Relaxed structures from a DFT study of Al on Hf's site in a stack of monoclinic HfO2(010) between TiN(001) electrodes

They can include metastable forms and reference structures, such as a clean host or a free molecule. Learned potentials proposed many of the starting structures, and made any amorphous part.

A periodic cell (AlHf55N60O112Ti60), relaxed in r2SCAN:
288
Lattice="10.59 0 0 3.6134 10.0883 0 0.1023 0.1834 29.9502" pbc="T T T"
Ti 3.248 1.351 0.033
N 10.017 4.441 0.016
Ti 7.979 4.863 0.034
N 5.913 5.269 0.035
Ti 3.849 5.771 0.006
N 12.372 6.118 0.037
Ti 10.346 6.539 0.005
Ti 6.236 7.37 0.035
Ti 8.606 9.061 0.011
N 6.532 9.442 0.027
N 9.367 0.205 0.074
Ti 7.329 0.626 0.06
N 5.263 1.052 0.073
Ti 9.656 2.327 0.08
Ti 5.66 3.141 0.064
Ti 12.026 4.076 0.075
N 10.663 8.627 0.083
Ti 4.425 9.801 0.075
Ti 12.648 8.209 0.179
N 7.322 0.637 2.149
N 3.213 1.465 2.098
Ti 1.157 1.884 2.105
N 9.691 2.326 2.126
Ti 7.641 2.749 2.138
N 5.584 3.156 2.121
Ti 3.529 3.587 2.079
N 1.47 3.989 2.123
Ti 10.013 4.437 2.13
N 7.952 4.845 2.113
Ti 5.896 5.264 2.123
N 3.841 5.675 2.112
N 10.317 6.523 2.139
Ti 8.261 6.944 2.131
N 6.215 7.35 2.117
Ti 4.169 7.758 2.109
N 12.682 8.197 2.148
N 8.568 9.037 2.137
Ti 6.53 9.443 2.137
N 4.457 9.868 2.127
Ti 9.372 0.234 2.166
Ti 5.262 1.041 2.163
Ti 12.367 6.079 2.155
Ti 10.602 8.616 2.184
N 9.367 0.206 4.248
Ti 3.202 1.469 4.228
N 1.149 1.883 4.212
Ti 9.68 2.314 4.231
N 7.625 2.734 4.245
Ti 5.57 3.16 4.22
N 3.518 3.564 4.229
Ti 1.462 3.993 4.229
N 5.884 5.246 4.241
N 4.141 7.762 4.235
N 6.506 9.447 4.25
Ti 4.449 9.857 4.231
Ti 7.316 0.635 4.271
N 5.258 1.048 4.256
N 9.994 4.413 4.256
Ti 7.94 4.835 4.257
Ti 3.833 5.661 4.257
N 12.364 6.087 4.269
Ti 10.304 6.51 4.296
N 8.252 6.932 4.258
Ti 6.192 7.343 4.257
Ti 12.673 8.185 4.267
N 10.615 8.618 4.284
Ti 8.563 9.022 4.276
Ti 9.366 0.198 6.337
Ti 5.25 1.057 6.345
N 3.194 1.457 6.343
Ti 1.15 1.889 6.301
N 9.669 2.299 6.332
N 4.442 9.857 6.334
N 7.307 0.629 6.389
Ti 7.598 2.73 6.35
N 5.555 3.143 6.399
Ti 3.507 3.541 6.36
N 1.453 3.976 6.354
Ti 9.985 4.399 6.391
N 7.923 4.825 6.37
Ti 5.868 5.232 6.363
N 3.818 5.648 6.37
Ti 12.351 6.076 6.399
N 10.297 6.507 6.381
Ti 8.246 6.925 6.392
N 6.184 7.332 6.366
Ti 4.131 7.744 6.359
N 12.665 8.185 6.365
Ti 10.596 8.616 6.404
N 8.553 9.033 6.377
Ti 6.501 9.439 6.376
Ti 3.175 1.477 8.411
N 1.138 1.867 8.373
Ti 9.695 2.21 8.386
Ti 1.464 3.89 8.419
Ti 7.84 4.776 8.429
Ti 3.861 5.604 8.429
Ti 10.261 6.512 8.416
Ti 6.144 7.295 8.432
N 4.122 7.738 8.441
Ti 12.717 8.242 8.416
Ti 8.541 9.088 8.421
Ti 4.413 9.883 8.392
N 9.368 0.188 8.481
Ti 7.296 0.719 8.476
N 5.244 1.052 8.473
N 7.593 2.731 8.454
N 3.476 3.522 8.504
N 9.962 4.373 8.544
N 5.856 5.227 8.538
Ti 5.527 3.121 8.58
N 12.36 6.088 8.57
N 8.245 6.922 8.571
N 10.581 8.623 8.627
N 6.477 9.427 8.552
O 9.772 2.191 10.431
O 7.599 0.606 10.531
O 3.054 1.358 10.536
O 8.471 8.975 10.534
O 4.402 9.852 10.466
O 11.974 4.094 10.569
O 7.903 4.936 10.568
O 3.756 5.373 10.65
O 10.321 6.369 10.567
O 6.268 7.282 10.612
O 12.534 8.236 10.557
O 5.281 3.387 10.688
Hf 9.865 4.113 10.713
Hf 12.514 6.156 10.737
Hf 6.322 9.459 10.752
Hf 10.578 8.912 10.915
Hf 8.312 6.941 11.074
Hf 9.589 0.284 11.227
Hf 3.379 3.077 11.342
Hf 5.807 5.231 11.447
O 9.601 7.864 12.491
O 7.386 6.302 12.73
O 9.666 4.266 12.777
O 12.29 6.377 12.834
O 6.458 9.273 12.811
O 11.68 9.416 12.756
O 9.775 1.527 12.868
O 4.555 6.132 12.905
O 3.629 9.076 12.931
O 4.244 2.045 13.006
O 2.156 3.65 12.996
O 6.401 4.009 13.04
Hf 10.918 3 13.882
Hf 10.968 7.513 13.877
Hf 4.929 7.976 13.853
Al 5.5 2.909 14.144
Hf 8.053 4.977 14.115
Hf 3.931 0.286 14.247
Hf 2.976 5.304 14.196
Hf 9.328 0.096 14.287
O 5.705 1.275 14.837
O 9.817 6.189 14.846
O 10.993 1.273 14.982
O 4.256 3.849 15.201
O 9.522 3.724 15.325
O 4.384 6.438 15.306
O 6.083 8.91 15.321
O 11.433 8.875 15.326
O 8.662 9.018 15.349
O 6.838 3.749 15.404
O 1.557 3.969 15.385
O 12.392 6.478 15.419
O 3.491 8.89 15.468
O 7.256 6.275 15.552
O 8.291 1.215 15.686
O 2.984 1.294 15.664
Hf 6.53 0.152 16.326
Hf 1.27 0.156 16.45
Hf 5.624 5.248 16.389
Hf 10.834 5.228 16.383
Hf 8.228 2.908 16.827
Hf 2.947 2.997 16.826
Hf 7.465 7.985 16.766
Hf 12.761 8 16.876
O 6.526 1.841 17.51
O 1.281 1.909 17.528
O 11.013 6.925 17.502
O 5.783 6.919 17.577
O 4.362 4.311 17.834
O 9.649 4.312 17.849
O 1.711 4.373 17.95
O 3.592 9.375 17.933
O 6.256 9.374 17.916
O 8.891 9.353 17.873
O 11.539 9.35 17.949
O 7.006 4.317 17.975
O 8.392 6.88 18.23
O 3.877 1.89 18.299
O 9.166 1.873 18.331
O 3.069 6.882 18.272
Hf 5.611 2.928 18.977
Hf 10.889 2.947 18.981
Hf 4.797 7.954 18.994
Hf 10.065 7.971 18.973
Hf 3.877 0.15 19.402
Hf 9.151 0.155 19.441
Hf 3.007 5.178 19.44
Hf 8.291 5.172 19.418
O 5.597 1.206 20.109
O 10.88 1.213 20.079
O 4.724 6.231 20.102
O 10.023 6.24 20.1
O 6.032 8.856 20.433
O 1.585 3.792 20.455
O 4.232 3.795 20.549
O 6.881 3.77 20.482
O 9.513 3.784 20.529
O 8.683 8.84 20.542
O 11.319 8.842 20.477
O 3.382 8.842 20.55
O 7.337 6.248 20.846
O 2.948 1.182 20.9
O 12.678 6.252 20.899
O 8.226 1.182 20.957
Hf 6.482 0.148 21.6
Hf 1.181 0.181 21.563
Hf 5.658 5.165 21.581
Hf 10.941 5.176 21.558
Hf 2.945 2.88 22.026
Hf 7.368 7.949 21.973
Hf 12.681 7.979 22.004
Hf 8.266 2.895 22.081
O 1.204 1.893 22.673
O 5.633 6.907 22.693
O 10.981 6.862 22.734
O 6.508 1.82 22.818
O 9.649 4.367 23.012
O 3.496 9.428 23.041
O 1.786 4.288 23.087
O 4.36 4.302 23.097
O 6.979 4.275 23.093
O 11.453 9.331 23.11
O 6.17 9.361 23.056
O 8.778 9.366 23.088
O 8.295 6.873 23.408
O 9.303 1.856 23.536
O 3.771 1.852 23.6
O 3.001 6.977 23.553
Hf 4.744 8.125 24.135
Hf 10.911 3.062 24.188
Hf 9.975 7.917 24.154
Hf 5.497 2.907 24.252
Hf 3.032 5.234 24.534
Hf 8.188 5.167 24.586
Hf 7.373 10.088 24.62
Hf 12.645 10.134 24.641
O 5.223 1.257 25.527
O 11.891 4.822 25.463
O 4.731 6.573 25.52
O 0.894 1.849 25.637
O 9.386 3.792 25.614
O 6.81 3.917 25.598
O 9.632 6.361 25.576
O 8.576 8.721 25.587
O 11.172 8.892 25.561
O 5.883 9.077 25.603
O 4.16 3.982 25.723
O 3.314 8.872 25.669
O 7.987 1.353 25.77
Hf 10.008 10.139 26.624
Hf 6.01 5.418 26.898
Hf 10.529 4.863 27.022
Hf 7.897 2.858 27.216
Hf 8.474 7.262 27.223
Hf 4.553 8.12 27.195
Hf 1.13 1.809 27.625
O 8.094 5.056 27.733
O 3.154 1.802 27.802
Hf 3.695 3.73 27.767
O 4.095 5.912 27.848
O 6.412 7.345 27.751
O 9.851 2.79 27.887
O 5.81 3.504 27.891
O 1.614 4.016 27.889
O 10.351 6.632 27.942
O 4.466 9.968 27.941
O 8.89 9.143 27.985
O 7.312 1.074 28.064
N 4.236 7.966 29.782
N 1.243 2.036 29.898
N 7.763 2.951 29.914
N 3.647 3.764 29.892
N 8.374 7.13 29.891

A periodic cell (Hf56N60O112Ti60), relaxed in r2SCAN:
288
Lattice="10.59 0 0 3.6134 10.0883 0 0.1023 0.1834 29.9502" pbc="T T T"
Ti 3.259 1.351 0.036
N 10.029 4.446 0.002
Ti 7.992 4.867 0.037
N 5.924 5.27 0.026
Ti 3.859 5.77 0.009
N 12.383 6.121 0.03
Ti 10.362 6.546 0.006
Ti 6.244 7.375 0.031
Ti 8.617 9.065 0.021
N 6.543 9.444 0.024
N 9.379 0.21 0.071
Ti 7.34 0.627 0.065
N 5.275 1.055 0.071
Ti 9.666 2.326 0.08
Ti 5.673 3.14 0.066
Ti 12.035 4.082 0.073
N 10.675 8.631 0.078
Ti 4.44 9.806 0.075
Ti 12.66 8.214 0.172
N 7.338 0.642 2.15
N 3.228 1.469 2.096
Ti 1.172 1.887 2.102
N 9.707 2.331 2.125
Ti 7.656 2.754 2.133
N 5.6 3.16 2.119
Ti 3.544 3.591 2.075
N 1.485 3.994 2.119
Ti 10.028 4.441 2.122
N 7.967 4.849 2.11
Ti 5.912 5.269 2.116
N 3.857 5.68 2.108
Ti 12.383 6.085 2.147
N 10.332 6.527 2.133
Ti 8.276 6.948 2.127
N 6.23 7.354 2.113
Ti 4.184 7.763 2.096
N 12.698 8.203 2.142
N 8.584 9.041 2.137
Ti 6.544 9.447 2.132
N 4.473 9.873 2.124
Ti 9.389 0.239 2.161
Ti 5.277 1.045 2.162
Ti 10.619 8.621 2.18
N 9.387 0.213 4.246
Ti 3.223 1.475 4.222
N 1.169 1.889 4.207
Ti 9.7 2.32 4.227
N 7.646 2.74 4.244
Ti 5.591 3.167 4.214
N 3.539 3.569 4.224
Ti 1.482 3.999 4.224
N 10.014 4.419 4.249
N 5.905 5.251 4.239
Ti 3.853 5.667 4.25
N 4.161 7.77 4.226
N 6.526 9.454 4.246
Ti 4.469 9.865 4.226
Ti 7.336 0.642 4.27
N 5.279 1.055 4.254
Ti 7.961 4.839 4.251
N 12.384 6.095 4.259
Ti 10.323 6.517 4.288
N 8.271 6.939 4.251
Ti 6.213 7.349 4.255
Ti 12.694 8.194 4.262
N 10.635 8.626 4.28
Ti 8.583 9.029 4.27
Ti 9.39 0.208 6.341
Ti 5.277 1.068 6.344
N 3.22 1.465 6.336
Ti 1.175 1.894 6.294
N 9.694 2.307 6.329
Ti 7.62 2.737 6.349
N 1.479 3.983 6.341
N 3.842 5.658 6.345
N 4.466 9.867 6.329
N 7.331 0.637 6.391
N 5.582 3.151 6.396
Ti 3.538 3.545 6.353
Ti 10.009 4.407 6.386
N 7.947 4.831 6.362
Ti 5.892 5.237 6.367
Ti 12.372 6.09 6.386
N 10.319 6.516 6.366
Ti 8.271 6.928 6.379
N 6.209 7.341 6.352
Ti 4.155 7.756 6.351
N 12.688 8.198 6.354
Ti 10.62 8.625 6.399
N 8.577 9.041 6.374
Ti 6.526 9.45 6.373
Ti 3.207 1.489 8.406
N 1.167 1.879 8.366
Ti 9.722 2.217 8.379
Ti 1.492 3.894 8.392
Ti 7.879 4.774 8.424
Ti 3.87 5.625 8.387
Ti 10.284 6.534 8.395
Ti 6.179 7.315 8.404
N 4.147 7.751 8.436
Ti 12.744 8.27 8.398
Ti 8.574 9.092 8.415
Ti 4.443 9.894 8.389
N 9.394 0.204 8.502
Ti 7.321 0.719 8.476
N 5.274 1.057 8.474
N 7.627 2.732 8.458
N 3.506 3.529 8.5
N 10.003 4.381 8.543
N 12.376 6.113 8.542
Ti 5.566 3.12 8.604
N 5.879 5.242 8.588
N 8.281 6.928 8.56
N 10.61 8.633 8.636
N 6.51 9.44 8.552
O 3.106 1.392 10.497
O 9.837 2.198 10.463
O 7.988 4.907 10.509
O 3.692 5.339 10.501
O 6.377 7.312 10.521
O 4.441 9.875 10.471
O 7.597 0.582 10.579
O 12.022 4.127 10.561
O 10.358 6.419 10.555
O 12.564 8.281 10.583
O 8.506 8.941 10.578
O 5.346 3.377 10.685
Hf 9.922 4.122 10.691
Hf 12.512 6.229 10.67
Hf 6.377 9.514 10.728
Hf 10.557 8.886 10.925
Hf 8.302 6.86 11.076
Hf 9.615 0.299 11.213
Hf 5.612 5.42 11.226
Hf 3.342 3.177 11.288
O 4.633 6.815 12.349
O 9.524 7.663 12.582
O 7.24 5.911 12.672
O 4.448 4.347 12.821
O 9.708 4.354 12.799
O 12.337 6.28 12.837
O 6.419 9.169 12.808
O 11.558 9.292 12.822
O 9.509 1.602 12.923
O 4.078 1.696 12.928
O 3.541 9.346 12.903
O 1.987 3.43 12.983
Hf 4.81 8.089 13.738
Hf 5.36 2.877 13.931
Hf 10.816 2.935 13.876
Hf 11.039 7.486 13.861
Hf 2.889 5.094 14.13
Hf 8.301 5.203 14.203
Hf 3.832 0.113 14.294
Hf 9.214 0.104 14.303
O 5.657 1.115 14.805
O 4.472 6.246 14.949
O 10.901 1.234 15.005
O 6.882 3.869 15.004
O 9.866 6.256 14.976
O 6.026 8.882 15.339
O 4.207 3.692 15.357
O 9.523 3.763 15.383
O 1.554 3.933 15.373
O 3.411 8.838 15.444
O 8.614 8.926 15.427
O 11.376 8.851 15.364
O 12.431 6.439 15.456
O 2.935 1.238 15.698
O 8.198 1.227 15.7
O 7.293 6.295 15.652
Hf 5.594 5.279 16.33
Hf 10.086 10.183 16.383
Hf 1.202 0.124 16.451
Hf 10.886 5.199 16.457
Hf 8.208 2.894 16.838
Hf 7.399 7.991 16.828
Hf 2.897 2.933 16.884
Hf 12.7 7.989 16.886
O 6.43 1.885 17.43
O 1.201 1.884 17.54
O 5.627 6.93 17.489
O 10.97 6.916 17.547
O 4.332 4.323 17.844
O 6.982 4.314 17.868
O 9.626 4.311 17.889
O 3.518 9.366 17.927
O 8.833 9.357 17.921
O 1.678 4.351 17.965
O 6.181 9.364 17.961
O 11.468 9.361 17.964
O 3.82 1.88 18.347
O 9.091 1.876 18.329
O 3.013 6.877 18.291
O 8.298 6.897 18.303
Hf 5.566 2.936 18.967
Hf 10.845 2.937 19.019
Hf 4.733 7.961 19.014
Hf 10.013 7.96 19.02
Hf 3.833 0.134 19.443
Hf 8.253 5.157 19.422
Hf 9.098 0.141 19.459
Hf 2.987 5.174 19.454
O 5.574 1.203 20.099
O 10.829 1.196 20.086
O 4.709 6.226 20.093
O 9.981 6.221 20.113
O 6.848 3.783 20.425
O 1.556 3.784 20.459
O 9.481 3.768 20.544
O 3.342 8.832 20.547
O 5.991 8.845 20.454
O 11.283 8.837 20.486
O 4.207 3.791 20.559
O 8.648 8.838 20.57
O 2.916 1.177 20.923
O 7.318 6.234 20.872
O 12.657 6.244 20.914
O 8.193 1.181 20.962
Hf 1.149 0.18 21.588
Hf 6.448 0.154 21.62
Hf 5.637 5.164 21.595
Hf 10.917 5.169 21.578
Hf 2.923 2.88 22.048
Hf 7.333 7.94 22
Hf 12.653 7.97 22.029
Hf 8.251 2.884 22.107
O 1.174 1.897 22.677
O 5.596 6.904 22.698
O 10.951 6.864 22.735
O 6.478 1.827 22.816
O 9.629 4.366 23.02
O 3.468 9.422 23.045
O 1.765 4.291 23.091
O 4.338 4.304 23.105
O 6.962 4.275 23.084
O 11.427 9.335 23.115
O 6.139 9.361 23.07
O 8.749 9.368 23.1
O 8.269 6.873 23.422
O 9.28 1.855 23.538
O 3.744 1.853 23.611
O 2.968 6.978 23.572
Hf 10.895 3.07 24.214
Hf 9.951 7.919 24.17
Hf 4.719 8.126 24.166
Hf 5.472 2.912 24.274
Hf 3.016 5.233 24.556
Hf 8.173 5.169 24.602
Hf 7.349 10.088 24.639
Hf 12.63 10.131 24.66
O 5.209 1.257 25.53
O 11.869 4.805 25.464
O 4.712 6.562 25.525
O 0.877 1.835 25.635
O 9.373 3.792 25.618
O 6.796 3.919 25.598
O 9.619 6.361 25.578
O 8.56 8.722 25.594
O 11.158 8.893 25.566
O 5.87 9.074 25.612
O 4.141 3.966 25.72
O 3.301 8.872 25.681
O 7.975 1.357 25.77
Hf 9.998 10.144 26.633
Hf 6.012 5.421 26.915
Hf 10.515 4.857 27.049
Hf 7.893 2.858 27.231
Hf 8.475 7.266 27.241
Hf 4.535 8.107 27.24
Hf 1.135 1.809 27.632
O 8.103 5.056 27.73
O 3.159 1.798 27.79
Hf 3.698 3.724 27.781
O 4.096 5.905 27.845
O 6.409 7.349 27.752
O 9.853 2.792 27.884
O 5.815 3.501 27.886
O 1.619 4.019 27.883
O 10.358 6.64 27.936
O 4.471 9.971 27.938
O 8.889 9.148 27.986
O 7.319 1.069 28.064
N 4.246 7.968 29.754
N 1.254 2.039 29.891
N 7.775 2.953 29.904
N 3.656 3.764 29.893
N 8.385 7.133 29.881

A periodic cell (AlHf55N60O112Ti60), relaxed in HSE06:
288
Lattice="10.59 0 0 3.6134 10.0883 0 0.1023 0.1834 29.9502" pbc="T T T"
N 10.033 4.447 0.027
Ti 3.884 5.798 0.033
Ti 10.358 6.539 0.021
Ti 8.628 9.056 0.046
N 9.384 0.202 0.1
Ti 7.346 0.622 0.079
N 5.273 1.05 0.095
Ti 3.272 1.327 0.059
Ti 9.651 2.325 0.119
Ti 5.693 3.144 0.102
Ti 12.033 4.099 0.113
Ti 8.005 4.867 0.07
N 5.927 5.271 0.066
N 12.386 6.12 0.061
Ti 6.246 7.369 0.074
N 10.683 8.622 0.112
N 6.551 9.447 0.052
Ti 4.442 9.779 0.105
Ti 12.665 8.208 0.218
N 3.236 1.464 2.1
Ti 1.186 1.885 2.122
N 9.715 2.327 2.139
Ti 7.662 2.747 2.148
N 5.607 3.157 2.123
Ti 3.547 3.597 2.09
N 1.493 3.987 2.133
Ti 10.042 4.441 2.132
N 7.975 4.844 2.123
Ti 5.923 5.266 2.141
N 3.866 5.675 2.121
N 10.341 6.521 2.146
N 6.242 7.347 2.135
Ti 4.199 7.756 2.101
N 8.589 9.037 2.148
N 4.478 9.87 2.138
Ti 9.391 0.238 2.182
N 7.344 0.635 2.153
Ti 5.281 1.032 2.185
Ti 12.385 6.073 2.172
Ti 8.286 6.95 2.153
N 12.703 8.199 2.166
Ti 10.614 8.609 2.205
Ti 6.56 9.436 2.16
N 9.395 0.204 4.243
Ti 3.225 1.473 4.231
N 1.179 1.881 4.207
Ti 9.712 2.308 4.218
N 7.657 2.731 4.244
Ti 5.608 3.171 4.187
N 3.55 3.561 4.217
Ti 1.486 3.998 4.204
N 5.915 5.243 4.232
N 4.17 7.762 4.236
N 6.534 9.449 4.246
Ti 4.463 9.848 4.232
Ti 7.362 0.642 4.285
N 5.288 1.047 4.253
N 10.025 4.41 4.253
Ti 7.974 4.824 4.262
Ti 3.866 5.665 4.268
N 12.394 6.087 4.261
Ti 10.333 6.502 4.316
N 8.281 6.93 4.254
Ti 6.211 7.334 4.266
Ti 12.711 8.189 4.271
N 10.644 8.619 4.278
Ti 8.595 9.012 4.267
Ti 9.404 0.196 6.321
Ti 5.282 1.067 6.309
N 3.231 1.455 6.33
Ti 1.199 1.896 6.271
N 9.706 2.297 6.316
Ti 7.624 2.728 6.325
Ti 3.554 3.536 6.324
N 1.494 3.969 6.337
N 7.959 4.817 6.349
Ti 5.907 5.223 6.339
N 3.852 5.649 6.338
N 6.219 7.327 6.343
Ti 4.169 7.739 6.346
N 12.699 8.184 6.348
N 4.481 9.858 6.322
N 7.344 0.623 6.383
N 5.594 3.142 6.374
Ti 10.026 4.4 6.378
Ti 12.375 6.068 6.367
N 10.33 6.504 6.356
Ti 8.287 6.915 6.367
Ti 10.613 8.608 6.384
N 8.588 9.033 6.365
Ti 6.55 9.435 6.353
N 1.188 1.873 8.347
Ti 7.333 0.724 8.441
N 5.29 1.039 8.439
Ti 3.229 1.499 8.388
Ti 9.753 2.183 8.352
N 7.636 2.719 8.424
N 3.518 3.522 8.444
Ti 1.508 3.864 8.387
Ti 7.87 4.736 8.392
Ti 3.899 5.577 8.361
Ti 10.297 6.513 8.36
Ti 6.175 7.3 8.377
N 4.159 7.737 8.419
Ti 12.78 8.269 8.374
Ti 8.577 9.09 8.388
Ti 4.456 9.891 8.364
N 9.406 0.187 8.469
N 10.016 4.361 8.515
N 5.893 5.229 8.521
N 12.393 6.094 8.521
N 8.296 6.916 8.535
N 6.526 9.427 8.531
Ti 5.565 3.126 8.621
N 10.612 8.612 8.595
O 9.833 2.179 10.41
O 4.452 9.873 10.434
O 7.618 0.555 10.522
O 3.158 1.367 10.506
O 12.016 4.113 10.529
O 8.003 4.891 10.463
O 3.72 5.324 10.527
O 10.367 6.393 10.505
O 6.366 7.288 10.51
O 12.562 8.245 10.539
O 8.512 8.922 10.522
O 5.364 3.39 10.613
Hf 9.929 4.099 10.675
Hf 12.525 6.177 10.666
Hf 6.378 9.492 10.721
Hf 10.576 8.864 10.895
Hf 8.316 6.845 11.012
Hf 9.62 0.289 11.195
Hf 5.615 5.399 11.328
Hf 3.478 3.081 11.429
O 4.631 6.784 12.417
O 9.564 7.674 12.499
O 7.282 5.932 12.627
O 9.692 4.323 12.773
O 12.336 6.282 12.814
O 6.413 9.249 12.8
O 11.575 9.294 12.779
O 9.556 1.594 12.881
O 4.621 4.269 12.926
O 3.542 9.344 12.889
O 4.179 1.815 12.998
O 2.014 3.462 12.99
Hf 11.027 7.476 13.84
Hf 4.811 8.124 13.757
Hf 10.817 2.957 13.872
Al 5.184 2.919 14.137
Hf 2.927 5.104 14.131
Hf 8.218 5.136 14.185
Hf 9.2 0.125 14.276
Hf 3.832 0.227 14.299
O 5.539 1.323 14.938
O 6.677 3.871 14.882
O 9.827 6.231 14.912
O 10.846 1.265 15.018
O 4.438 6.305 14.98
O 6.014 8.916 15.336
O 11.35 8.868 15.331
O 4.122 3.757 15.388
O 9.446 3.758 15.362
O 1.497 3.96 15.361
O 12.394 6.451 15.425
O 3.389 8.871 15.429
O 8.592 9 15.384
O 7.275 6.275 15.622
O 8.154 1.24 15.663
O 2.85 1.283 15.682
Hf 6.436 0.159 16.328
Hf 5.561 5.255 16.288
Hf 1.179 0.151 16.448
Hf 10.839 5.22 16.424
Hf 7.382 7.998 16.79
Hf 8.194 2.871 16.854
Hf 2.873 2.962 16.887
Hf 12.675 7.999 16.863
O 6.473 1.863 17.508
O 5.642 6.929 17.478
O 10.955 6.924 17.522
O 1.192 1.889 17.563
O 6.973 4.309 17.844
O 4.324 4.329 17.867
O 9.613 4.306 17.877
O 3.508 9.364 17.922
O 6.17 9.363 17.946
O 8.816 9.359 17.895
O 1.658 4.362 17.961
O 11.46 9.354 17.957
O 3.827 1.882 18.321
O 9.11 1.87 18.314
O 3.006 6.885 18.271
O 8.299 6.904 18.272
Hf 5.551 2.943 18.968
Hf 10.834 2.947 19.018
Hf 4.729 7.953 18.986
Hf 9.999 7.977 18.992
Hf 3.821 0.143 19.425
Hf 9.088 0.138 19.449
Hf 2.975 5.188 19.444
Hf 8.241 5.175 19.401
O 5.533 1.219 20.123
O 10.798 1.212 20.103
O 4.687 6.238 20.099
O 9.962 6.234 20.103
O 6.833 3.803 20.421
O 5.977 8.855 20.446
O 1.54 3.8 20.466
O 9.461 3.789 20.541
O 3.326 8.843 20.542
O 11.267 8.851 20.484
O 4.188 3.808 20.57
O 8.634 8.851 20.559
O 2.885 1.188 20.905
O 7.299 6.244 20.858
O 12.631 6.254 20.907
O 8.168 1.191 20.952
Hf 1.137 0.184 21.575
Hf 6.437 0.164 21.611
Hf 5.627 5.168 21.589
Hf 10.9 5.183 21.57
Hf 2.909 2.88 22.046
Hf 7.323 7.94 21.987
Hf 12.639 7.973 22.019
Hf 8.245 2.885 22.106
O 1.178 1.889 22.696
O 5.599 6.904 22.701
O 10.948 6.867 22.743
O 6.486 1.828 22.83
O 9.629 4.355 23.024
O 3.456 9.415 23.04
O 1.76 4.286 23.106
O 4.337 4.297 23.117
O 6.959 4.273 23.09
O 11.415 9.33 23.117
O 6.132 9.357 23.07
O 8.74 9.364 23.101
O 8.269 6.876 23.422
O 3.755 1.85 23.607
O 9.279 1.855 23.552
O 2.971 6.975 23.565
Hf 10.896 3.066 24.221
Hf 9.942 7.922 24.172
Hf 4.708 8.126 24.151
Hf 5.471 2.911 24.279
Hf 3.018 5.236 24.557
Hf 8.172 5.173 24.606
Hf 7.354 10.086 24.627
Hf 12.61 10.131 24.656
O 5.2 1.254 25.538
O 11.883 4.827 25.486
O 4.698 6.586 25.543
O 9.379 3.801 25.634
O 6.805 3.911 25.611
O 9.614 6.366 25.593
O 8.561 8.733 25.609
O 11.145 8.901 25.57
O 5.866 9.068 25.613
O 0.913 1.89 25.677
O 4.155 3.991 25.745
O 3.304 8.894 25.675
O 7.973 1.349 25.8
Hf 9.991 10.146 26.649
Hf 6.011 5.418 26.916
Hf 10.526 4.856 27.053
Hf 7.897 2.862 27.25
Hf 8.474 7.258 27.248
Hf 4.573 8.139 27.205
Hf 1.138 1.822 27.677
Hf 3.7 3.74 27.815
O 8.096 5.054 27.754
O 6.416 7.346 27.77
O 3.164 1.812 27.853
O 9.855 2.799 27.913
O 5.817 3.514 27.915
O 1.62 4.022 27.918
O 4.116 5.911 27.88
O 10.351 6.628 27.965
O 8.904 9.132 28.013
O 4.482 9.972 27.968
O 7.309 1.074 28.091
N 4.25 7.969 29.803
N 1.259 2.035 29.927
N 7.78 2.95 29.928
N 3.661 3.768 29.921
N 8.394 7.125 29.921
